Relaxed surfaces of Si9V8As7 (P4mm)

Miller indices refer to the conventional cell with roughly a = 6.8 Å, c = 7.4 Å. A slab's termination, or an adsorbate's site, needn't be the most stable one. Unless it was free, the lattice is the bulk crystal's, which may come from another functional.

A (001) slab (14 As, 18 Si and 16 V atoms), relaxed in RPBE with the first 24 atoms held:
48
Lattice="6.8282 0 0 0 6.8282 0 0 0 27.9679" pbc="T T F"
As 3.414 0 6.008
As 0 3.414 6.008
As 3.414 3.414 5.983
Si 0 0 6.594
V 1.73 1.73 7.079
V 5.099 1.73 7.079
V 1.73 5.099 7.079
V 5.099 5.099 7.079
Si 1.714 0 8.959
Si 5.115 0 8.959
Si 0 1.714 8.959
Si 3.414 1.709 8.973
Si 1.709 3.414 8.973
Si 5.119 3.414 8.973
Si 0 5.115 8.959
Si 3.414 5.119 8.973
V 0 0 10.847
V 3.414 0 10.872
V 0 3.414 10.872
V 3.414 3.414 10.887
As 1.676 1.676 11.905
As 5.153 1.676 11.905
As 1.676 5.153 11.905
As 5.153 5.153 11.905
Si 0 0 13.575
As 3.414 0 13.6
As 0 3.414 13.6
As 3.414 3.414 13.613
V 1.702 1.702 14.6
V 5.126 1.702 14.6
V 1.702 5.126 14.6
V 5.126 5.126 14.6
Si 1.704 0 16.494
Si 5.124 0 16.494
Si 0 1.704 16.494
Si 3.414 1.706 16.501
Si 1.706 3.414 16.501
Si 5.123 3.414 16.501
Si 0 5.124 16.494
Si 3.414 5.123 16.501
V 0 0 18.383
V 3.414 0 18.387
V 0 3.414 18.387
V 3.414 3.414 18.385
As 1.707 1.707 19.391
As 5.121 1.707 19.391
As 1.707 5.121 19.391
As 5.121 5.121 19.391

A (001) slab with H added as an adsorbate (14 As, 1 H, 18 Si and 16 V atoms), relaxed in RPBE with the first 24 atoms held:
49
Lattice="6.8282 0 0 0 6.8282 0 0 0 27.9679" pbc="T T F"
As 1.707 1.707 6.081
As 5.122 1.707 6.081
As 1.707 5.122 6.081
As 5.122 5.122 6.081
V 0 0 7.091
V 3.414 0 7.087
V 0 3.414 7.087
V 3.414 3.414 7.086
Si 1.705 0 8.982
Si 5.123 0 8.982
Si 0 1.705 8.982
Si 3.414 1.707 8.971
Si 1.707 3.414 8.971
Si 5.122 3.414 8.971
Si 0 5.123 8.982
Si 3.414 5.122 8.971
V 1.706 1.706 10.874
V 5.122 1.706 10.874
V 1.706 5.122 10.874
V 5.122 5.122 10.874
Si 0 0 11.905
As 3.414 0 11.878
As 0 3.414 11.878
As 3.414 3.414 11.875
As 1.677 1.677 13.575
As 5.151 1.677 13.575
As 1.677 5.151 13.575
As 5.151 5.151 13.575
V 0 0 14.627
V 3.414 0 14.606
V 0 3.414 14.606
V 3.414 3.414 14.592
Si 1.712 0 16.518
Si 5.116 0 16.518
Si 0 1.712 16.518
Si 3.414 1.709 16.502
Si 1.709 3.414 16.502
Si 5.119 3.414 16.502
Si 0 5.116 16.518
Si 3.414 5.119 16.502
V 1.718 1.718 18.398
V 5.11 1.718 18.398
V 1.718 5.11 18.398
V 5.11 5.11 18.398
Si 0 0 19.343
As 3.414 0 19.372
As 0 3.414 19.372
As 3.414 3.414 19.469
H 0 0 20.86

A (001) slab with H added as an adsorbate (14 As, 1 H, 18 Si and 16 V atoms), relaxed in RPBE with the first 24 atoms held:
49
Lattice="6.8282 0 0 0 6.8282 0 0 0 27.9679" pbc="T T F"
As 3.414 0 6.008
As 0 3.414 6.008
As 3.414 3.414 5.983
Si 0 0 6.594
V 1.73 1.73 7.079
V 5.099 1.73 7.079
V 1.73 5.099 7.079
V 5.099 5.099 7.079
Si 1.714 0 8.959
Si 5.115 0 8.959
Si 0 1.714 8.959
Si 3.414 1.709 8.973
Si 1.709 3.414 8.973
Si 5.119 3.414 8.973
Si 0 5.115 8.959
Si 3.414 5.119 8.973
V 0 0 10.847
V 3.414 0 10.872
V 0 3.414 10.872
V 3.414 3.414 10.887
As 1.676 1.676 11.905
As 5.153 1.676 11.905
As 1.676 5.153 11.905
As 5.153 5.153 11.905
As 3.415 3.415 13.608
As 6.827 3.415 13.597
As 3.414 6.827 13.597
Si 6.827 6.827 13.572
V 1.703 1.703 14.593
V 5.125 1.703 14.6
V 1.703 5.125 14.6
V 5.126 5.126 14.604
Si 5.124 0.002 16.493
Si 3.416 1.706 16.493
Si 6.827 1.704 16.484
Si 1.706 3.416 16.493
Si 5.122 3.412 16.499
Si 0.002 5.124 16.493
Si 3.412 5.123 16.499
Si 1.704 6.827 16.484
V 3.425 3.425 18.392
V 6.818 3.425 18.393
V 3.425 6.818 18.393
V 6.818 6.819 18.389
As 1.707 1.708 19.384
As 5.121 1.707 19.423
As 1.707 5.121 19.423
As 5.122 5.121 19.402
H 1.707 1.71 20.918

A (001) slab (14 As, 18 Si and 16 V atoms), relaxed in RPBE with the first 24 atoms held:
48
Lattice="6.8282 0 0 0 6.8282 0 0 0 27.9679" pbc="T T F"
As 1.707 1.707 6.081
As 5.122 1.707 6.081
As 1.707 5.122 6.081
As 5.122 5.122 6.081
V 0 0 7.091
V 3.414 0 7.087
V 0 3.414 7.087
V 3.414 3.414 7.086
Si 1.705 0 8.982
Si 5.123 0 8.982
Si 0 1.705 8.982
Si 3.414 1.707 8.971
Si 1.707 3.414 8.971
Si 5.122 3.414 8.971
Si 0 5.123 8.982
Si 3.414 5.122 8.971
V 1.706 1.706 10.874
V 5.122 1.706 10.874
V 1.706 5.122 10.874
V 5.122 5.122 10.874
Si 0 0 11.905
As 3.414 0 11.878
As 0 3.414 11.878
As 3.414 3.414 11.875
As 1.676 1.676 13.575
As 5.152 1.676 13.575
As 1.676 5.152 13.575
As 5.152 5.152 13.575
V 0 0 14.628
V 3.414 0 14.603
V 0 3.414 14.603
V 3.414 3.414 14.596
Si 1.714 0 16.515
Si 5.114 0 16.515
Si 0 1.714 16.515
Si 3.414 1.708 16.504
Si 1.708 3.414 16.504
Si 5.12 3.414 16.504
Si 0 5.114 16.515
Si 3.414 5.12 16.504
V 1.727 1.727 18.398
V 5.101 1.727 18.398
V 1.727 5.101 18.398
V 5.101 5.101 18.398
Si 0 0 18.884
As 3.414 0 19.473
As 0 3.414 19.473
As 3.414 3.414 19.491

A (001) slab with S added as an adsorbate (14 As, 1 S, 18 Si and 16 V atoms), relaxed in RPBE with the first 24 atoms held:
49
Lattice="6.8282 0 0 0 6.8282 0 0 0 27.9679" pbc="T T F"
As 1.707 1.707 6.081
As 5.122 1.707 6.081
As 1.707 5.122 6.081
As 5.122 5.122 6.081
V 0 0 7.091
V 3.414 0 7.087
V 0 3.414 7.087
V 3.414 3.414 7.086
Si 1.705 0 8.982
Si 5.123 0 8.982
Si 0 1.705 8.982
Si 3.414 1.707 8.971
Si 1.707 3.414 8.971
Si 5.122 3.414 8.971
Si 0 5.123 8.982
Si 3.414 5.122 8.971
V 1.706 1.706 10.874
V 5.122 1.706 10.874
V 1.706 5.122 10.874
V 5.122 5.122 10.874
Si 0 0 11.905
As 3.414 0 11.878
As 0 3.414 11.878
As 3.414 3.414 11.875
As 1.68 1.672 13.573
As 5.147 1.673 13.571
As 1.68 5.157 13.573
As 5.147 5.156 13.571
V 3.415 0 14.624
V 6.827 0.001 14.634
V 3.417 3.415 14.591
V 6.827 3.415 14.574
Si 5.121 3.415 16.448
Si 1.703 0.001 16.545
Si 5.116 0.001 16.545
Si 6.827 1.72 16.494
Si 1.703 3.415 16.459
Si 6.827 5.11 16.494
Si 3.406 1.706 16.556
Si 3.406 5.123 16.556
V 1.633 1.76 18.4
V 5.179 1.796 18.409
V 5.179 5.034 18.409
V 1.633 5.07 18.4
Si 6.763 0.001 19.157
As 3.399 3.415 19.271
As 6.827 3.415 19.485
S 1.782 0.001 20.207
As 4.669 0 20.174

A (001) slab (14 As, 18 Si and 16 V atoms), relaxed in RPBE with the first 24 atoms held:
48
Lattice="6.8282 0 0 0 6.8282 0 0 0 27.9679" pbc="T T F"
As 1.707 1.707 6.081
As 5.122 1.707 6.081
As 1.707 5.122 6.081
As 5.122 5.122 6.081
V 0 0 7.091
V 3.414 0 7.087
V 0 3.414 7.087
V 3.414 3.414 7.086
Si 1.705 0 8.982
Si 5.123 0 8.982
Si 0 1.705 8.982
Si 3.414 1.707 8.971
Si 1.707 3.414 8.971
Si 5.122 3.414 8.971
Si 0 5.123 8.982
Si 3.414 5.122 8.971
V 1.706 1.706 10.874
V 5.122 1.706 10.874
V 1.706 5.122 10.874
V 5.122 5.122 10.874
Si 0 0 11.905
As 3.414 0 11.878
As 0 3.414 11.878
As 3.414 3.414 11.875
As 1.679 1.674 13.581
As 5.149 1.671 13.572
As 1.679 5.154 13.581
As 5.149 5.158 13.572
V 0.007 0.001 14.632
V 3.414 0 14.632
V 3.418 3.415 14.594
V 6.819 3.415 14.575
Si 5.125 0.001 16.534
Si 0 1.713 16.497
Si 1.693 3.415 16.468
Si 5.119 3.415 16.461
Si 0 5.116 16.497
Si 1.708 0.001 16.591
Si 3.41 1.709 16.555
Si 3.41 5.12 16.555
V 1.627 1.827 18.382
V 5.198 1.776 18.411
V 1.627 5.003 18.382
V 5.198 5.054 18.411
Si 0.074 0.001 19.183
As 3.374 3.415 19.314
As 6.807 3.415 19.515
As 4.633 0 20.123
